Relaxed structures: R-3m As(0001) on P63/mmc WS2(0001)

9 cells of As(0001) on 13 of WS2(0001), with [11-20] along [7-5-20]; the film is strained by +1.1% and +1.1% in the plane and −2.2% along its normal. The learned potential PET-MAD placed the film on the substrate, for up to three pairs of terminations. DFT then relaxed up to 6 Å on each side of the interface, with the rest of the substrate held and the rest of the film rigid, and the same atoms of each slab alone.

The interface (As72S104W52), relaxed in r2SCAN+rVV10:
228
Lattice="-3.1674 10.9722 0 -7.9185 -8.2292 0 0 0 50.4" pbc="T T F"
S -7.917 -4.573 6.866
S -4.75 -4.573 6.866
S -9.501 -1.83 6.866
S -6.334 -1.83 6.866
S -3.166 -1.83 6.866
S -7.917 0.913 6.866
S -4.75 0.913 6.866
S -1.583 0.913 6.866
S -9.501 3.656 6.866
S -6.334 3.656 6.866
S -3.166 3.656 6.866
S -4.75 6.4 6.866
S -3.166 9.143 6.866
W -7.919 -6.402 8.427
W -6.335 -3.659 8.427
W -7.919 -0.916 8.427
W -4.752 -0.916 8.427
W -1.584 -0.916 8.427
W -9.503 1.827 8.427
W -6.335 1.827 8.427
W -3.168 1.827 8.427
W -7.919 4.57 8.427
W -4.752 4.57 8.427
W -1.584 4.57 8.427
W -6.335 7.314 8.427
W -3.168 7.314 8.427
S -7.918 -4.572 9.99
S -4.751 -4.572 9.99
S -9.502 -1.829 9.99
S -6.335 -1.829 9.99
S -3.167 -1.829 9.99
S -7.918 0.914 9.99
S -4.751 0.914 9.99
S -1.584 0.914 9.99
S -9.502 3.657 9.99
S -6.335 3.657 9.99
S -3.167 3.657 9.99
S -4.751 6.4 9.99
S -3.167 9.144 9.99
S -7.919 -6.401 13.042
S -6.335 -3.657 13.042
S -7.919 -0.914 13.042
S -4.751 -0.914 13.042
S -1.584 -0.914 13.042
S -9.502 1.829 13.042
S -6.335 1.829 13.042
S -3.167 1.829 13.042
S -7.918 4.572 13.042
S -4.751 4.572 13.042
S -1.584 4.572 13.042
S -6.335 7.315 13.042
S -3.167 7.315 13.042
W -7.918 -4.572 14.604
W -4.751 -4.572 14.604
W -9.502 -1.829 14.604
W -6.335 -1.829 14.604
W -3.167 -1.829 14.604
W -7.918 0.914 14.604
W -4.751 0.914 14.604
W -1.584 0.914 14.604
W -9.502 3.657 14.604
W -6.335 3.657 14.604
W -3.167 3.657 14.604
W -4.751 6.401 14.604
W -3.167 9.144 14.604
S -7.919 -6.401 16.166
S -6.335 -3.657 16.166
S -7.919 -0.914 16.166
S -4.751 -0.914 16.166
S -1.584 -0.914 16.166
S -9.502 1.829 16.166
S -6.335 1.829 16.166
S -3.167 1.829 16.166
S -7.918 4.572 16.166
S -4.751 4.572 16.166
S -1.584 4.572 16.166
S -6.335 7.315 16.166
S -3.167 7.315 16.166
S -7.918 -4.572 19.252
S -4.751 -4.572 19.252
S -9.502 -1.829 19.252
S -6.335 -1.829 19.252
S -3.167 -1.829 19.252
S -7.918 0.914 19.252
S -4.751 0.914 19.252
S -1.584 0.914 19.252
S -9.502 3.657 19.252
S -6.335 3.657 19.252
S -3.167 3.657 19.252
S -4.751 6.401 19.252
S -3.167 9.144 19.252
W -7.919 -6.401 20.814
W -6.335 -3.657 20.814
W -7.919 -0.914 20.814
W -4.751 -0.914 20.814
W -1.584 -0.914 20.814
W -9.502 1.829 20.814
W -6.335 1.829 20.814
W -3.167 1.829 20.814
W -7.918 4.572 20.814
W -4.751 4.572 20.814
W -1.584 4.572 20.814
W -6.335 7.315 20.814
W -3.167 7.315 20.814
S -7.918 -4.572 22.376
S -4.751 -4.572 22.376
S -9.502 -1.829 22.376
S -6.335 -1.829 22.376
S -3.167 -1.829 22.376
S -7.918 0.914 22.376
S -4.751 0.914 22.376
S -1.584 0.914 22.376
S -9.502 3.657 22.376
S -6.335 3.657 22.376
S -3.167 3.657 22.376
S -4.751 6.401 22.376
S -3.167 9.144 22.376
S -7.917 -6.401 25.444
S -6.327 -3.671 25.428
S -7.921 -0.925 25.409
S -4.737 -0.913 25.409
S -1.578 -0.908 25.438
S -9.515 1.83 25.427
S -6.339 1.838 25.409
S -3.156 1.841 25.428
S -7.923 4.572 25.438
S -4.749 4.578 25.441
S -1.578 4.565 25.438
S -6.327 7.312 25.441
S -3.17 7.311 25.441
W -7.91 -4.572 27.004
W -4.744 -4.573 27.003
W -9.496 -1.834 26.992
W -6.324 -1.829 26.967
W -3.163 -1.823 26.992
W -7.921 0.908 26.966
W -4.752 0.922 26.967
W -1.584 0.92 27.004
W -9.504 3.652 27.004
W -6.339 3.656 26.992
W -3.166 3.662 27.003
W -4.749 6.401 27.012
W -3.169 9.14 27.002
S -7.898 -0.919 28.525
S -4.754 -0.896 28.526
S -6.346 1.815 28.525
S -7.916 -6.401 28.576
S -6.32 -3.642 28.554
S -1.586 -0.908 28.567
S -9.493 1.809 28.553
S -3.185 1.832 28.554
S -7.92 4.564 28.567
S -4.76 4.565 28.569
S -1.573 4.573 28.567
S -6.333 7.327 28.57
S -3.153 7.308 28.569
As -7.414 -4.29 31.795
As -4.753 -1.571 31.825
As -8.474 -0.613 31.825
As -2.098 1.184 31.795
As -5.784 2.128 31.826
As -9.498 3.049 31.796
As -3.176 4.865 31.807
As -6.855 5.773 31.806
As -4.228 8.507 31.805
As -5.811 -5.793 33.08
As -3.162 -3.074 33.105
As -6.881 -2.154 33.087
As -0.518 -0.322 33.081
As -4.208 0.583 33.087
As -7.917 1.53 33.088
As -1.592 3.33 33.08
As -5.273 4.263 33.106
As -2.653 6.997 33.106
As -7.917 -6.399 35.322
As -5.278 -3.656 35.323
As -8.973 -2.744 35.323
As -2.636 -0.913 35.323
As -6.333 0.001 35.323
As -10.027 0.916 35.323
As -3.694 2.744 35.323
As -7.39 3.66 35.323
As -4.75 6.402 35.323
As -7.387 -4.26 36.583
As -4.748 -1.517 36.583
As -8.443 -0.603 36.583
As -2.108 1.226 36.583
As -5.803 2.14 36.583
As -9.499 3.055 36.583
As -3.164 4.883 36.583
As -6.859 5.798 36.583
As -4.22 8.541 36.583
As -5.802 -5.784 38.81
As -3.163 -3.04 38.81
As -6.858 -2.126 38.81
As -0.523 -0.297 38.81
As -4.219 0.617 38.81
As -7.914 1.531 38.81
As -1.579 3.36 38.81
As -5.274 4.274 38.81
As -2.635 7.017 38.81
As -7.914 -6.394 40.071
As -5.275 -3.651 40.071
As -8.97 -2.737 40.071
As -2.635 -0.908 40.071
As -6.331 0.006 40.071
As -10.026 0.921 40.071
As -3.691 2.75 40.071
As -7.386 3.664 40.071
As -4.747 6.407 40.071
As -7.385 -4.257 42.297
As -4.746 -1.513 42.297
As -8.441 -0.599 42.297
As -2.106 1.23 42.297
As -5.802 2.144 42.297
As -9.497 3.058 42.297
As -3.162 4.887 42.297
As -6.857 5.801 42.297
As -4.218 8.544 42.297
As -5.801 -5.781 43.572
As -3.161 -3.038 43.572
As -6.857 -2.123 43.572
As -0.522 -0.295 43.572
As -4.217 0.62 43.572
As -7.912 1.534 43.572
As -1.578 3.363 43.572
As -5.273 4.277 43.572
As -2.634 7.02 43.572

The strained slab of R-3m As(0001) alone (As72), relaxed in r2SCAN+rVV10:
72
Lattice="-3.1674 10.9722 0 -7.9185 -8.2292 0 0 0 25.6" pbc="T T F"
As -7.395 -4.295 6.891
As -4.755 -1.551 6.891
As -8.451 -0.637 6.89
As -2.117 1.192 6.891
As -5.812 2.106 6.892
As -9.507 3.02 6.891
As -3.173 4.848 6.891
As -6.867 5.763 6.89
As -4.228 8.507 6.892
As -5.81 -5.815 8.177
As -3.171 -3.072 8.178
As -6.866 -2.157 8.177
As -0.532 -0.328 8.178
As -4.227 0.586 8.177
As -7.923 1.5 8.178
As -1.587 3.328 8.178
As -5.283 4.243 8.178
As -2.643 6.986 8.177
As -7.923 -6.418 10.432
As -5.284 -3.675 10.432
As -8.979 -2.76 10.432
As -2.644 -0.932 10.433
As -6.339 -0.018 10.432
As -10.034 0.896 10.433
As -3.7 2.726 10.432
As -7.395 3.64 10.432
As -4.755 6.383 10.432
As -7.395 -4.283 11.694
As -4.755 -1.539 11.694
As -8.45 -0.625 11.694
As -2.116 1.204 11.694
As -5.811 2.118 11.694
As -9.506 3.032 11.694
As -3.171 4.861 11.694
As -6.867 5.775 11.694
As -4.227 8.518 11.694
As -5.81 -5.806 13.921
As -3.17 -3.063 13.921
As -6.866 -2.148 13.921
As -0.531 -0.32 13.921
As -4.226 0.595 13.921
As -7.921 1.509 13.921
As -1.587 3.338 13.921
As -5.282 4.252 13.921
As -2.642 6.995 13.921
As -7.922 -6.416 15.182
As -5.282 -3.673 15.182
As -8.977 -2.759 15.182
As -2.643 -0.93 15.182
As -6.338 -0.016 15.182
As -10.033 0.899 15.182
As -3.699 2.727 15.182
As -7.394 3.642 15.182
As -4.754 6.385 15.182
As -7.393 -4.279 17.408
As -4.753 -1.536 17.408
As -8.449 -0.621 17.408
As -2.114 1.207 17.408
As -5.809 2.122 17.408
As -9.504 3.036 17.408
As -3.17 4.865 17.408
As -6.865 5.779 17.408
As -4.225 8.522 17.408
As -5.808 -5.803 18.683
As -3.169 -3.06 18.683
As -6.864 -2.146 18.683
As -0.529 -0.317 18.683
As -4.225 0.597 18.683
As -7.92 1.512 18.683
As -1.585 3.341 18.683
As -5.28 4.255 18.683
As -2.641 6.998 18.683
